Fr2Tl2IBr3 (Pm)

Fr2Tl2IBr3 was derived from FrTlBr2 (R-3m; itself a constructed crystal) by replacing 25% of the Br by I in an ordered pattern.

r2SCAN: meta-GGA DFT (our DFT code), gave the structure
HSE06: hybrid DFT (VASP), relaxed for itself
PBEsol: plane-wave DFT (our DFT code), relaxed for itself

Computing times, on virtual CPUs of a shared AMD EPYC server
Method | k-points | One run
r2SCAN (our DFT code) | 5×3×3 | 1.9 min on 1 CPU
PBEsol (our DFT code) | 5×3×3 | 57 s on 1 CPU
HSE06 (VASP) | 3×2×2 | not given
One run is the wall time to compute the 8-atom cell from scratch, at fixed geometry with those k-points, plus any analysis of its bands, orbitals and charges, which differs between methods. Semilocal runs correct the energies, forces and stresses of HSE06 (VASP) for a coarse k-mesh, and a single run's time leaves them out.

Spin-orbit coupling is left out of the properties listed below, though the crystal holds I and Tl. The formation energy's elemental references include the Br2 molecule and the I2 molecule. The HSE06 k-mesh is coarse, which can put its gap about 0.05 eV off.

Property | Method and value
Band gap (eV) | r2SCAN gives 3.38, HSE06 gives 3.89, PBEsol gives 2.80
Formation energy (eV/atom) | r2SCAN gives −1.481, HSE06 gives −1.368, PBEsol gives −1.288
Volume per atom (Å³) | r2SCAN gives 46.10, HSE06 gives 47.08, PBEsol gives 43.47
Bulk modulus (GPa) | PBEsol gives 15

In r2SCAN the gap is nearly direct in this ordered cell; the valence edge is mainly Br p, I p and Tl s; the conduction edge is mainly Tl p and Fr s.

At 0 K, r2SCAN finds a vibration that is very soft or unstable. Its r2SCAN energy of mixing from FrTlBr2 and FrTlI2 in the R-3m structure is +5 meV/atom.

data_Fr2Tl2IBr3
_symmetry_space_group_name_H-M 'Pm'
_symmetry_Int_Tables_number 6
_cell_length_a 8.773
_cell_length_b 5.062
_cell_length_c 8.804
_cell_angle_alpha 90
_cell_angle_beta 109.39
_cell_angle_gamma 90
loop_
_atom_site_label
_atom_site_fract_x
_atom_site_fract_y
_atom_site_fract_z
I1 0.7652 0 0.2879
Br1 0.2556 0.5 0.2774
Br2 0.2443 0 0.7226
Br3 0.7354 0.5 0.72
Tl1 0.0154 0.5 0.5098
Tl2 0.4925 0 0.5039
Fr1 0.0019 0 0.9889
Fr2 0.4897 0.5 0.9896